Relaxed point defects in WMg3Cu4O8 (R-3m)

Each is one defect in a periodic cell, named by the atoms that it adds and removes. Nearby atoms may have rearranged, and its site needn't be the most stable one. Unless it was free, the lattice is the bulk crystal's, which may come from another functional.

Mg in place of one Cu atom (Cu23Mg19O48W6, charge +1), loosely relaxed in r2SCAN:
96
Lattice="3.0656 8.8495 -5.7019 9.1967 1.7699 5.7019 9.1967 -1.7699 -5.7019" pbc="T T T"
Cu 12.272 5.309 -8.554
Cu 16.848 7.956 -8.551
Cu 7.674 7.954 -8.55
O 10.855 2.722 -6.737
O 12.262 5.158 -6.739
O 9.192 5.31 -6.71
O 15.331 5.312 -6.708
O 7.781 8.034 -6.732
O 10.601 8.037 -6.744
O 13.926 8.039 -6.74
O 16.743 8.035 -6.734
W 9.196 -1.765 -5.704
Mg 10.73 0.885 -5.703
W 6.135 3.538 -5.697
Mg 9.196 3.538 -5.713
W 12.264 3.536 -5.7
Mg 4.601 6.196 -5.681
Mg 7.664 6.194 -5.701
Mg 10.727 6.194 -5.727
Mg 13.797 6.192 -5.724
Mg 16.861 6.196 -5.704
Mg 6.131 8.85 -5.697
O 7.785 -0.951 -4.675
O 10.605 -0.953 -4.67
O 9.199 1.773 -4.705
O 6.135 1.904 -4.671
O 12.264 1.906 -4.663
O 4.726 4.35 -4.665
O 7.548 4.354 -4.674
O 10.848 4.356 -4.663
O 13.68 4.355 -4.659
O 16.977 4.355 -4.675
O 6.135 7.079 -4.697
O 12.263 7.08 -4.723
O 18.389 7.08 -4.698
O 3.067 7.23 -4.667
O 9.2 7.219 -4.66
O 15.329 7.22 -4.659
Cu 7.651 -0.883 -2.859
Cu 10.743 -0.886 -2.855
Cu 6.14 1.769 -2.853
Cu 9.208 1.788 -2.859
Cu 15.332 1.774 -2.853
Cu 10.621 4.245 -2.855
Cu 13.901 4.247 -2.85
Cu 7.661 4.428 -2.855
Cu 16.853 4.43 -2.858
Cu 6.151 7.082 -2.851
Cu 9.004 7.076 -2.854
Mg 12.255 7.095 -2.852
Cu 15.522 7.078 -2.852
Cu 18.372 7.082 -2.853
Cu 12.256 1.766 -2.846
Cu 4.611 4.42 -2.848
O 6.129 1.635 -1.034
O 12.265 1.637 -1.029
O 18.393 1.632 -1.041
O 3.064 1.767 -1.001
O 9.199 1.773 -1.013
O 15.327 1.77 -1.008
O 4.477 4.49 -1.032
O 7.783 4.496 -1.039
O 10.609 4.494 -1.047
O 13.916 4.492 -1.04
O 16.738 4.493 -1.041
O 9.195 6.94 -1.045
O 15.325 6.94 -1.044
O 12.261 7.08 -0.981
O 10.847 9.803 -1.046
O 13.676 9.803 -1.045
W 6.129 0.001 -0.008
Mg 9.196 0.003 -0.028
W 12.266 0.004 -0.002
Mg 15.327 0.001 0.001
Mg 4.598 2.655 0
Mg 7.664 2.656 -0.009
Mg 10.73 2.656 -0.004
Mg 13.796 2.653 0.007
Mg 16.862 2.656 -0.005
Mg 6.13 5.308 -0.009
W 9.193 5.306 0.001
Mg 12.261 5.305 0.019
Mg 10.726 7.968 0.022
O 4.723 0.815 1.036
O 7.546 0.817 1.038
O 10.848 0.816 1.041
O 13.676 0.814 1.037
O 6.134 3.54 1.004
O 12.259 3.537 1.008
O 9.195 3.672 1.025
O 10.599 6.121 1.035
Cu 7.575 1.06 2.846
Cu 10.823 1.069 2.848
Cu 9.205 3.534 2.842
Cu 12.25 3.526 2.855
Cu 10.729 6.19 2.851

Mg in place of one W atom (Cu24Mg19O48W5, charge -4), loosely relaxed in r2SCAN:
96
Lattice="3.0656 8.8495 -5.7019 9.1967 1.7699 5.7019 9.1967 -1.7699 -5.7019" pbc="T T T"
Cu 12.267 5.34 -8.58
Cu 7.671 7.963 -8.554
Cu 10.748 7.953 -8.575
O 12.27 5.175 -6.75
O 10.857 2.751 -6.737
O 9.191 5.304 -6.691
O 15.339 5.305 -6.694
O 7.814 8.033 -6.735
O 10.625 8.042 -6.745
O 13.897 8.041 -6.744
O 16.712 8.027 -6.734
Mg 7.711 0.796 -5.697
Mg 10.677 0.794 -5.7
Mg 9.189 3.535 -5.704
W 12.255 3.54 -5.706
Mg 7.661 6.198 -5.708
Mg 10.734 6.2 -5.736
Mg 13.793 6.194 -5.73
Mg 16.857 6.194 -5.697
Mg 18.491 8.845 -5.706
O 6.125 1.916 -4.669
O 9.206 1.856 -4.658
O 12.28 1.931 -4.67
O 4.719 4.348 -4.675
O 16.965 4.338 -4.67
O 7.548 4.361 -4.668
O 10.851 4.386 -4.674
O 13.69 4.379 -4.679
O 6.206 7.045 -4.671
O 18.32 7.031 -4.671
O 12.262 7.067 -4.731
O 9.225 7.204 -4.675
O 15.3 7.204 -4.674
O 7.632 -0.871 -4.642
O 10.759 -0.867 -4.641
O 3.066 7.039 -4.646
Cu 10.704 -0.887 -2.872
Cu 13.785 -0.886 -2.852
Cu 6.159 1.749 -2.854
Cu 12.241 1.747 -2.854
Cu 3.119 1.813 -2.863
Cu 15.264 1.805 -2.863
Cu 10.728 4.424 -2.852
Cu 13.798 4.424 -2.857
Cu 4.58 4.464 -2.86
Cu 12.257 7.008 -2.877
Cu 9.216 7.098 -2.851
Cu 15.298 7.097 -2.851
Cu 9.2 1.844 -2.827
Cu 7.66 4.42 -2.846
Cu 16.876 4.38 -2.846
Cu 6.193 7.048 -2.843
Cu 18.337 7.039 -2.842
Cu 10.767 9.733 -2.833
O 18.39 1.81 -1.059
O 10.699 9.715 -1.064
O 13.819 9.718 -1.063
O 6.157 1.645 -1.03
O 12.232 1.644 -1.029
O 3.137 1.817 -1.034
O 9.196 1.782 -0.973
O 15.25 1.806 -1.036
O 4.492 4.51 -1.035
O 7.767 4.468 -1.025
O 10.606 4.462 -1.031
O 13.909 4.488 -1.035
O 16.737 4.5 -1.031
O 9.176 6.917 -1.036
O 15.332 6.933 -1.036
O 12.25 6.993 -1.047
Mg 2.962 0.002 -0.004
W 6.137 0.002 0.002
Mg 9.195 -0.002 -0.004
W 12.255 -0.001 -0.002
Mg 18.391 0 0
Mg 10.723 2.65 0.032
Mg 4.6 2.655 -0.007
Mg 7.664 2.654 0.026
Mg 13.797 2.651 0.004
Mg 6.13 5.309 -0.002
W 9.204 5.309 0.002
Mg 12.267 5.314 -0.001
W 15.328 5.31 -0.002
Mg 10.779 8.054 -0.004
Mg 13.745 8.052 -0.007
O 4.747 0.822 1.032
O 7.562 0.807 1.039
O 10.832 0.805 1.04
O 13.644 0.816 1.033
O 6.118 3.544 0.988
O 12.266 3.545 0.987
O 9.186 3.674 1.045
O 10.599 6.098 1.033
Cu 10.727 6.193 2.85
Cu 10.689 0.892 2.87
Cu 9.187 3.509 2.875

Mg in place of one W atom (Cu24Mg19O48W5, charge -3, atomic moments summing to 1 μB), loosely relaxed in r2SCAN:
96
Lattice="3.0656 8.8495 -5.7019 9.1967 1.7699 5.7019 9.1967 -1.7699 -5.7019" pbc="T T T"
Cu 12.27 5.332 -8.579
Cu 7.671 7.962 -8.553
Cu 13.75 7.955 -8.573
Cu 16.851 7.963 -8.554
O 10.859 2.751 -6.739
O 12.271 5.176 -6.749
O 9.194 5.307 -6.698
O 15.339 5.306 -6.696
O 7.816 8.034 -6.737
O 10.626 8.039 -6.744
O 13.895 8.035 -6.742
O 16.708 8.029 -6.738
Mg 7.71 0.8 -5.699
Mg 10.672 0.797 -5.701
Mg 9.189 3.536 -5.706
W 12.253 3.539 -5.702
Mg 7.662 6.196 -5.707
Mg 10.737 6.198 -5.732
Mg 13.793 6.19 -5.725
Mg 16.859 6.193 -5.698
Mg 6.028 8.848 -5.704
O 6.124 1.915 -4.667
O 9.205 1.854 -4.659
O 12.279 1.93 -4.667
O 4.721 4.347 -4.672
O 16.968 4.339 -4.67
O 7.548 4.359 -4.669
O 10.851 4.383 -4.674
O 13.689 4.376 -4.678
O 6.205 7.047 -4.67
O 18.327 7.038 -4.673
O 12.264 7.069 -4.726
O 9.227 7.209 -4.674
O 15.302 7.207 -4.673
O 7.636 -0.869 -4.64
O 10.76 -0.865 -4.635
O 3.069 7.045 -4.643
Cu 7.692 -0.888 -2.874
Cu 6.157 1.75 -2.854
Cu 12.244 1.75 -2.853
Cu 3.103 1.803 -2.859
Cu 15.265 1.807 -2.863
Cu 10.728 4.423 -2.852
Cu 13.793 4.426 -2.856
Cu 4.585 4.466 -2.859
Cu 12.261 7.008 -2.875
Cu 9.213 7.095 -2.852
Cu 15.299 7.097 -2.851
Cu 9.197 1.843 -2.83
Cu 7.667 4.418 -2.848
Cu 16.87 4.378 -2.847
Cu 6.192 7.046 -2.844
Cu 18.353 7.05 -2.847
Cu 13.749 9.735 -2.831
O 18.387 1.803 -1.062
O 10.698 9.714 -1.069
O 13.817 9.718 -1.065
O 6.154 1.641 -1.031
O 12.23 1.639 -1.03
O 3.13 1.811 -1.033
O 9.194 1.78 -0.98
O 15.25 1.803 -1.037
O 4.488 4.509 -1.036
O 7.769 4.472 -1.027
O 10.605 4.465 -1.031
O 13.91 4.489 -1.035
O 16.736 4.501 -1.034
O 9.178 6.918 -1.038
O 15.332 6.934 -1.038
O 12.252 6.995 -1.046
Mg -0.002 0 0
W 6.136 0.002 0.002
Mg 9.195 -0.001 -0.004
W 12.256 0 -0.001
Mg 15.427 0.001 -0.005
Mg 4.597 2.656 -0.007
Mg 7.664 2.658 0.02
Mg 10.719 2.651 0.027
Mg 13.795 2.652 0.002
Mg 6.13 5.309 -0.002
W 9.205 5.31 -0.002
Mg 12.267 5.313 0
W 15.328 5.31 -0.002
Mg 13.746 8.048 -0.005
Mg 10.785 8.051 -0.004
O 4.749 0.82 1.035
O 7.564 0.813 1.039
O 10.83 0.809 1.04
O 13.641 0.815 1.035
O 6.118 3.543 0.99
O 12.263 3.542 0.992
O 9.185 3.672 1.045
O 10.598 6.098 1.035
Cu 10.728 6.194 2.85
Cu 7.719 0.892 2.87
Cu 9.184 3.515 2.875

W in place of one O atom (Cu24Mg18O47W7, charge +2), loosely relaxed in r2SCAN:
96
Lattice="3.0656 8.8495 -5.7019 9.1967 1.7699 5.7019 9.1967 -1.7699 -5.7019" pbc="T T T"
Cu 10.774 2.714 -8.559
Cu 12.308 5.268 -8.558
O 15.327 5.404 -6.787
O 13.957 8.036 -6.774
O 16.771 8.072 -6.843
O 10.902 2.749 -6.748
O 12.292 5.169 -6.734
O 9.207 5.324 -6.726
O 10.641 8.116 -6.656
O 7.699 8.157 -6.618
Mg 5.988 8.804 -5.803
W 9.132 -1.747 -5.662
Mg 10.723 0.9 -5.726
W 6.12 3.573 -5.688
Mg 9.19 3.566 -5.749
W 12.254 3.576 -5.667
Mg 7.663 6.216 -5.728
Mg 10.732 6.249 -5.742
Mg 13.82 6.231 -5.706
Mg 16.863 6.219 -5.721
Mg 18.382 8.854 -5.663
Mg 7.671 0.938 -5.639
W 9.144 8.872 -5.552
O 10.584 -0.947 -4.688
O 9.231 1.811 -4.738
O 12.311 1.896 -4.709
O 13.757 4.344 -4.686
O 16.898 4.336 -4.689
O 4.682 4.385 -4.695
O 7.54 4.388 -4.681
O 6.076 7.077 -4.737
O 9.221 7.122 -4.665
O 12.297 7.081 -4.701
O 18.372 7.072 -4.703
O 3.056 7.212 -4.669
O 15.365 7.235 -4.705
O 7.773 -0.952 -4.601
O 6.126 1.972 -4.623
O 10.882 4.36 -4.649
Cu 7.189 9.182 -3.097
Cu 10.805 -0.882 -2.887
Cu 12.27 1.749 -2.885
Cu 9.293 1.813 -2.906
Cu 13.889 4.411 -2.865
Cu 16.78 4.449 -2.867
Cu 4.548 4.496 -2.879
Cu 7.681 4.451 -2.866
Cu 12.289 7.039 -2.872
Cu 6.043 7.083 -2.912
Cu 15.38 7.076 -2.883
Cu 18.384 7.074 -2.86
Cu 9.14 7.165 -2.852
Cu 4.675 -0.776 -2.786
Cu 7.479 -0.798 -2.785
Cu 6.128 1.667 -2.827
Cu 10.603 4.31 -2.849
Cu 15.32 2.13 -2.658
Cu 11.32 9.264 -2.735
O 12.309 1.657 -1.058
O 9.294 1.751 -1.072
O 15.313 6.954 -1.06
O 13.582 9.796 -1.083
O 18.344 1.625 -1.039
O 3.018 1.736 -1.014
O 6.132 1.67 -1
O 4.541 4.518 -1.045
O 7.704 4.489 -1.033
O 10.54 4.494 -1.037
O 13.913 4.499 -1.038
O 16.72 4.51 -1.041
O 9.154 6.923 -1.04
O 12.208 7.072 -1.034
O 10.804 9.796 -1.001
O 15.329 1.831 -0.869
Mg 7.771 2.642 -0.268
Mg 4.534 2.694 -0.243
Mg 6.125 5.438 -0.178
Mg 9.263 -0.018 -0.076
W 12.327 0.013 -0.057
Mg 13.747 7.965 -0.053
Mg 10.746 2.645 0.003
W 9.185 5.32 0.03
Mg 12.249 5.303 -0.037
Mg 10.705 7.972 0.025
Mg 13.78 2.694 0.074
O 10.891 0.813 0.995
O 12.227 3.566 0.998
O 9.125 3.652 1.013
O 10.57 6.119 1.043
O 13.667 0.801 1.076
O 7.725 0.92 1.149
O 6.062 3.229 1.22
W 6.141 1.525 2.098
Cu 10.763 0.896 2.81
Cu 9.155 3.546 2.842
Cu 12.212 3.522 2.835

W in place of one O atom (Cu24Mg18O47W7, charge +4), loosely relaxed in r2SCAN:
96
Lattice="3.0656 8.8495 -5.7019 9.1967 1.7699 5.7019 9.1967 -1.7699 -5.7019" pbc="T T T"
Cu 12.248 5.291 -8.672
Cu 13.941 7.822 -8.687
Cu 7.807 7.932 -8.515
Cu 10.585 7.985 -8.469
O 16.974 8.29 -7.046
O 14.066 8.031 -6.879
O 10.895 2.763 -6.755
O 12.333 5.129 -6.832
O 9.24 5.356 -6.754
O 15.354 5.407 -6.789
O 7.822 8.14 -6.673
O 10.662 8.156 -6.618
Mg 7.686 6.216 -5.778
Mg 10.788 6.225 -5.79
Mg 12.408 8.808 -5.798
Mg 10.703 0.944 -5.699
Mg 9.198 3.609 -5.739
W 12.265 3.594 -5.705
Mg 13.887 6.237 -5.739
Mg 16.889 6.177 -5.695
W 6.115 3.63 -5.641
Mg 7.667 1.017 -5.537
W 9.212 8.828 -5.48
O 10.539 -0.991 -4.789
O 12.355 7.04 -4.784
O 2.975 7.234 -4.823
O 15.452 7.295 -4.778
O 9.231 1.863 -4.7
O 12.256 1.928 -4.697
O 13.761 4.34 -4.683
O 16.888 4.313 -4.667
O 10.913 4.406 -4.674
O 4.653 4.496 -4.699
O 7.549 4.47 -4.656
O 9.274 7.101 -4.66
O 18.386 7.103 -4.74
O 6.148 7.274 -4.726
O 7.814 -0.97 -4.6
O 6.104 2.118 -4.47
Cu 7.224 8.703 -3.746
Cu 12.368 6.861 -2.955
Cu 13.863 9.656 -2.99
Cu 9.261 1.835 -2.868
Cu 12.21 1.983 -2.862
Cu 10.676 4.342 -2.863
Cu 1.579 4.399 -2.862
Cu 4.588 4.497 -2.854
Cu 5.905 6.989 -2.882
Cu 18.409 7.135 -2.89
Cu 15.443 7.151 -2.911
Cu 7.626 4.373 -2.813
Cu 13.86 4.407 -2.844
Cu 16.777 4.4 -2.832
Cu 9.213 7.116 -2.843
Cu 11.459 8.944 -2.74
Cu 6.061 1.837 -2.641
Cu 15.11 2.029 -2.465
O 10.576 9.936 -1.289
O 13.531 9.782 -1.199
O 12.347 1.741 -1.06
O 18.311 1.69 -1.059
O 10.507 4.498 -1.057
O 15.315 7.028 -1.055
O 12.172 7.078 -1.128
O 9.282 1.725 -1.04
O 2.992 1.795 -1.027
O 7.663 4.397 -0.958
O 4.577 4.469 -0.997
O 13.938 4.551 -1.01
O 16.687 4.567 -1.002
O 9.123 6.894 -1.039
O 6.064 1.665 -0.756
O 15.339 1.944 -0.681
Mg 2.917 -0.038 -0.391
W 12.393 0.045 -0.181
Mg 6.132 5.47 -0.205
W 18.309 0.079 -0.062
Mg 7.804 2.55 -0.111
Mg 4.447 2.692 -0.098
Mg 13.713 7.993 -0.125
Mg 10.76 2.643 -0.001
W 9.173 5.275 0.048
Mg 12.24 5.342 -0.049
Mg 10.657 7.95 -0.029
Mg 15.327 0.082 0.14
Mg 13.774 2.757 0.197
O 10.957 0.782 0.899
O 9.148 3.623 1.03
O 12.194 3.631 1.006
O 10.555 6.119 1.03
O 13.66 0.808 1.067
O 7.607 0.936 1.32
O 5.685 2.784 1.673
W 6.038 1.295 2.688
Cu 12.169 3.652 2.832
Cu 9.261 3.721 2.852

W in place of one O atom (Cu24Mg18O47W7, charge +6), loosely relaxed in r2SCAN:
96
Lattice="3.0656 8.8495 -5.7019 9.1967 1.7699 5.7019 9.1967 -1.7699 -5.7019" pbc="T T T"
Cu 12.218 5.346 -8.66
Cu 9.217 5.417 -8.598
Cu 14.063 7.689 -8.649
Cu 7.839 7.789 -8.57
Cu 10.624 7.623 -8.542
O 16.986 8.373 -7.15
O 14.089 8.026 -6.859
O 10.904 2.77 -6.759
O 12.335 5.142 -6.824
O 9.246 5.384 -6.759
O 15.365 5.432 -6.781
O 7.789 8.077 -6.74
O 10.71 8.058 -6.734
Mg 12.449 8.775 -5.872
W 9.273 8.745 -5.817
W 9.231 -1.641 -5.674
Mg 10.737 0.988 -5.701
Mg 9.203 3.596 -5.746
W 12.284 3.592 -5.709
Mg 7.678 6.181 -5.735
Mg 10.804 6.152 -5.712
Mg 13.892 6.228 -5.716
Mg 16.887 6.169 -5.671
W 6.112 3.633 -5.637
Mg 7.668 1.029 -5.508
O 12.346 7.082 -4.784
O 18.391 7.132 -4.755
O 2.965 7.24 -4.829
O 15.461 7.312 -4.764
O 7.808 -0.962 -4.653
O 10.621 -0.955 -4.736
O 9.245 1.856 -4.683
O 12.26 1.949 -4.674
O 16.885 4.324 -4.655
O 10.913 4.389 -4.663
O 13.759 4.366 -4.681
O 4.658 4.502 -4.686
O 7.562 4.456 -4.652
O 9.275 7.19 -4.69
O 6.239 7.34 -4.712
O 6.091 2.113 -4.49
Cu 7.462 8.684 -3.796
Cu 13.756 9.587 -2.957
Cu 3.049 1.898 -2.852
Cu 10.624 4.302 -2.854
Cu 1.617 4.356 -2.861
Cu 12.392 6.894 -2.947
Cu 9.247 7.02 -2.859
Cu 5.996 7.085 -2.876
Cu 15.467 7.157 -2.897
Cu 9.267 1.861 -2.843
Cu 12.135 2.026 -2.843
Cu 4.579 4.443 -2.838
Cu 7.658 4.378 -2.81
Cu 13.859 4.433 -2.846
Cu 16.747 4.376 -2.825
Cu 11.32 8.877 -2.815
Cu 5.949 1.906 -2.666
Cu 15.182 2.159 -2.465
O 10.479 9.944 -1.42
O 13.527 9.788 -1.166
O 12.303 1.74 -1.051
O 18.348 1.651 -1.055
O 12.168 7.072 -1.125
O 9.217 1.706 -0.994
O 3.039 1.799 -1.002
O 7.654 4.411 -0.957
O 4.582 4.464 -0.98
O 10.495 4.484 -1.041
O 13.939 4.565 -1.016
O 16.688 4.572 -1.002
O 9.122 6.879 -1.043
O 15.315 7.045 -1.044
O 6.049 1.674 -0.804
O 15.347 1.958 -0.687
Mg 2.941 -0.032 -0.398
Mg 6.131 5.485 -0.205
W 12.311 0.106 -0.103
Mg 7.751 2.594 -0.084
Mg 13.701 7.975 -0.133
Mg 4.466 2.703 -0.017
Mg 10.71 2.682 0.027
W 9.162 5.285 0.044
Mg 12.233 5.336 -0.043
Mg 10.66 7.935 -0.027
Mg 15.336 0.109 0.142
Mg 13.766 2.782 0.169
O 10.908 0.791 0.937
O 13.667 0.832 1.031
O 9.104 3.621 1.046
O 12.193 3.622 1.023
O 10.544 6.113 1.041
O 7.246 0.828 1.328
O 5.74 2.862 1.696
W 6.038 1.457 2.895
Cu 9.166 3.724 2.864

W in place of one O atom (Cu24Mg18O47W7, charge +8), loosely relaxed in r2SCAN:
96
Lattice="3.0656 8.8495 -5.7019 9.1967 1.7699 5.7019 9.1967 -1.7699 -5.7019" pbc="T T T"
Cu 10.61 3.026 -8.473
Cu 12.268 5.313 -8.455
Cu 13.748 7.856 -8.533
O 10.718 8.027 -6.781
O 9.077 5.198 -6.688
O 15.403 5.189 -6.683
O 13.839 7.937 -6.704
O 16.618 8.034 -6.734
O 7.837 8.06 -6.731
O 10.841 2.867 -6.615
O 12.227 5.265 -6.497
Mg 10.553 6.199 -6.003
Mg 13.935 6.118 -5.853
Mg 9.034 3.458 -5.765
Mg 10.698 0.832 -5.703
W 12.296 3.478 -5.671
W 6.075 3.615 -5.684
Mg 7.678 6.222 -5.669
Mg 16.851 6.214 -5.748
W 15.303 8.788 -5.572
Mg 4.727 6.344 -5.466
O 9.077 1.696 -4.91
O 5.973 1.958 -4.766
O 7.756 -0.96 -4.736
O 7.449 4.336 -4.681
O 17.122 4.38 -4.707
O 4.613 4.454 -4.674
O 9.351 7.215 -4.728
O 10.537 -0.996 -4.648
O 12.322 1.975 -4.569
O 6.273 7.148 -4.621
O 15.236 7.123 -4.65
O 18.218 7.138 -4.633
O 3.056 7.152 -4.65
O 13.493 4.524 -4.298
O 11.025 4.349 -4.065
Cu 11.752 8.205 -3.595
Cu 8.882 1.519 -3.096
Cu 7.7 -0.827 -2.919
Cu 15.374 1.634 -2.912
Cu 6.143 1.76 -2.924
Cu 7.61 4.479 -2.872
Cu 16.97 4.603 -2.905
Cu 9.262 7.28 -2.889
Cu 13.845 9.728 -2.857
Cu 12.311 1.711 -2.776
Cu 14.582 3.817 -2.808
Cu 4.76 4.775 -2.81
O 12.325 6.643 -2.83
Cu 6.214 7 -2.809
Cu 18.238 7.003 -2.823
Cu 15.392 7.234 -2.823
Cu 3.106 1.583 -2.696
Cu 10.104 3.364 -2.663
W 12.27 4.916 -2.654
O 9.288 2.047 -1.299
O 18.406 1.531 -1.161
O 13.604 4.564 -1.212
O 10.976 4.753 -1.152
O 6.258 1.632 -1.073
O 15.24 1.749 -1.092
O 16.522 4.534 -1.148
O 7.966 4.562 -1.1
O 9.34 7.022 -1.078
O 12.202 1.559 -0.983
O 15.194 6.985 -1.024
O 10.794 9.74 -1.007
O 13.682 9.728 -1.015
O 3.115 1.796 -0.875
O 4.513 4.621 -0.946
Mg 9.251 0.248 -0.492
Mg 16.771 2.609 -0.162
W 6.15 0.025 -0.07
Mg 15.279 0.004 0.001
Mg 4.681 2.642 0.02
Mg 13.741 2.571 -0.005
Mg 7.781 2.71 -0.027
Mg 6.317 5.255 -0.026
W 9.289 5.431 -0.049
Mg 3.071 0.033 0.078
Mg 10.804 2.597 0.076
Mg 10.585 8.132 0.265
Mg 12.231 5.136 0.647
O 9.389 3.758 0.912
O 10.693 0.749 0.987
O 7.783 0.754 1.001
O 6.229 3.537 0.959
O 4.912 0.823 1.089
O 13.642 0.773 1.064
O 10.681 6.261 1.082
O 12.289 3.32 1.167
Cu 9.383 3.534 2.74
Cu 4.672 0.908 2.886
Cu 13.619 0.916 2.882
Cu 7.459 1.183 2.868
W 9.176 1.771 5.642

W in place of one O atom (Cu24Mg18O47W7, charge -2), loosely relaxed in r2SCAN:
96
Lattice="3.0656 8.8495 -5.7019 9.1967 1.7699 5.7019 9.1967 -1.7699 -5.7019" pbc="T T T"
Cu 12.374 5.458 -8.482
O 8.842 5.212 -6.968
O 15.565 5.246 -6.879
O 10.679 8.101 -6.799
O 13.885 8.083 -6.769
O 16.711 8.073 -6.758
O 10.811 2.74 -6.694
O 7.83 8.058 -6.728
O 12.243 5.437 -6.639
Mg 10.378 6.185 -6.499
Mg 14.089 6.205 -6.194
Mg 9.111 3.507 -5.84
Mg 7.595 6.184 -5.762
Mg 16.943 6.19 -5.823
Mg 7.644 0.899 -5.684
Mg 10.739 0.931 -5.701
W 6.105 3.55 -5.667
W 9.204 8.874 -5.591
W 12.208 3.6 -5.535
Mg 4.614 6.222 -5.536
O 10.537 4.598 -4.97
O 18.377 7.12 -4.851
O 13.781 4.674 -4.83
O 6.175 7.131 -4.782
O 9.321 7.143 -4.801
O 15.296 7.171 -4.753
O 7.75 -0.92 -4.724
O 10.659 -0.898 -4.708
O 9.191 1.816 -4.709
O 7.583 4.38 -4.695
O 16.954 4.403 -4.697
O 6.158 1.871 -4.622
O 12.252 1.921 -4.611
O 3.087 7.35 -4.582
O 4.803 4.321 -4.503
W 12.045 5.725 -4.341
Cu 18.16 7.041 -3.062
Cu 9.996 6.762 -2.968
Cu 6.24 7.073 -2.975
Cu 10.771 -0.771 -2.898
Cu 7.676 -0.698 -2.925
Cu 13.701 -0.693 -2.859
Cu 15.314 1.822 -2.853
Cu 9.219 1.921 -2.879
Cu 7.824 4.355 -2.877
Cu 16.794 4.351 -2.876
Cu 14.823 6.941 -2.918
Cu 11.053 9.234 -2.874
Cu 13.603 9.283 -2.851
Cu 4.711 -0.788 -2.839
Cu 6.156 1.72 -2.812
Cu 3.143 1.794 -2.784
Cu 12.247 1.864 -2.785
Cu 10.759 4.194 -2.795
Cu 1.594 4.378 -2.782
Cu 4.484 4.448 -2.731
Cu 13.374 4.726 -2.648
Cu 12.389 7.145 -2.438
O 9.316 6.89 -1.109
O 10.909 9.777 -1.076
O 6.166 1.643 -0.992
O 12.251 1.669 -0.975
O 18.395 1.695 -1.026
O 3.109 1.817 -0.957
O 15.309 1.793 -1.016
O 9.214 1.894 -1.037
O 7.799 4.477 -1.041
O 16.666 4.45 -1.047
O 15.212 6.897 -1.032
O 13.689 9.805 -1.044
O 10.652 4.455 -0.905
O 13.878 4.463 -0.891
O 4.491 4.602 -0.934
O 12.291 7.078 -0.57
Mg 9.218 0.129 -0.223
Mg 3.068 0.042 -0.052
Mg 15.364 0.021 -0.108
Mg 4.613 2.736 -0.02
Mg 7.668 2.695 0.031
Mg 13.808 2.662 0.038
Mg 6.159 5.341 -0.018
W 9.213 5.333 -0.033
W 12.293 0.033 0.104
Mg 10.722 2.672 0.104
Mg 10.75 7.978 0.14
Mg 12.254 5.281 0.217
O 7.636 0.779 1.02
O 10.786 0.779 1.022
O 6.121 3.577 1.01
O 4.736 0.834 1.063
O 13.716 0.817 1.061
O 12.279 3.49 1.096
O 9.152 3.656 1.064
O 10.534 6.109 1.136
Cu 9.075 3.649 2.872
W 9.214 1.798 5.639

W in place of one O atom (Cu24Mg18O47W7, charge +3, atomic moments summing to 0.9 μB), loosely relaxed in r2SCAN:
96
Lattice="3.0656 8.8495 -5.7019 9.1967 1.7699 5.7019 9.1967 -1.7699 -5.7019" pbc="T T T"
Cu 13.962 7.851 -8.662
Cu 12.39 5.303 -8.572
Cu 7.841 7.883 -8.565
O 16.954 8.276 -7.133
O 14.035 8.017 -6.854
O 9.234 5.341 -6.752
O 15.342 5.398 -6.771
O 10.904 2.78 -6.747
O 12.328 5.177 -6.749
O 7.761 8.107 -6.723
O 10.639 8.155 -6.602
Mg 7.684 6.199 -5.776
Mg 10.766 6.255 -5.761
Mg 12.384 8.808 -5.806
W 9.152 -1.725 -5.669
Mg 10.714 0.93 -5.706
W 6.13 3.606 -5.66
Mg 9.202 3.601 -5.735
W 12.255 3.602 -5.667
Mg 13.869 6.244 -5.695
Mg 16.898 6.174 -5.726
Mg 7.697 0.988 -5.549
W 9.104 8.837 -5.505
O 10.655 -0.972 -4.767
O 15.467 7.295 -4.792
O 9.248 1.858 -4.687
O 12.252 1.925 -4.7
O 16.895 4.323 -4.669
O 7.551 4.443 -4.656
O 10.888 4.406 -4.653
O 13.761 4.35 -4.666
O 4.686 4.455 -4.692
O 9.245 7.093 -4.672
O 12.338 7.091 -4.726
O 18.373 7.092 -4.734
O 3.092 7.219 -4.69
O 6.134 7.196 -4.738
O 7.844 -0.947 -4.547
O 6.127 2.061 -4.522
Cu 7.058 8.725 -3.846
Cu 13.781 9.573 -2.982
Cu 9.276 1.845 -2.851
Cu 12.149 1.941 -2.871
Cu 4.581 4.506 -2.853
Cu 5.933 6.943 -2.869
Cu 9.169 7.137 -2.854
Cu 12.306 7.052 -2.894
Cu 15.498 7.141 -2.928
Cu 18.363 7.119 -2.886
Cu 10.619 4.282 -2.849
Cu 1.596 4.373 -2.849
Cu 7.631 4.395 -2.814
Cu 13.885 4.388 -2.84
Cu 16.794 4.398 -2.835
Cu 7.513 -0.795 -2.739
Cu 6.086 1.77 -2.706
Cu 11.214 9.193 -2.705
Cu 15.262 2.08 -2.538
O 13.541 9.768 -1.173
O 12.329 1.737 -1.068
O 3.001 1.818 -1.068
O 15.329 6.988 -1.076
O 12.195 7.08 -1.056
O 9.264 1.74 -1.014
O 18.346 1.658 -1.01
O 7.661 4.414 -0.961
O 4.555 4.506 -1.002
O 10.509 4.479 -1.04
O 13.944 4.529 -1.016
O 16.722 4.542 -1.005
O 9.141 6.887 -1.044
O 10.797 9.83 -0.989
O 6.058 1.659 -0.843
O 15.383 1.904 -0.746
Mg 2.909 -0.025 -0.449
W 12.395 0.039 -0.202
Mg 6.123 5.46 -0.171
Mg 7.755 2.572 -0.118
Mg 4.463 2.708 -0.146
Mg 12.251 5.328 -0.052
Mg 13.75 7.984 -0.096
Mg 10.749 2.638 0.034
W 9.177 5.287 0.043
Mg 10.717 7.973 0.042
Mg 15.373 0.052 0.079
Mg 13.8 2.732 0.135
O 10.963 0.768 0.907
O 13.691 0.788 1.011
O 12.226 3.609 0.98
O 10.558 6.107 1.046
O 9.12 3.634 1.052
O 7.496 0.948 1.295
O 5.757 3.007 1.505
W 5.825 1.364 2.414
Cu 12.21 3.666 2.801
Cu 9.158 3.654 2.884
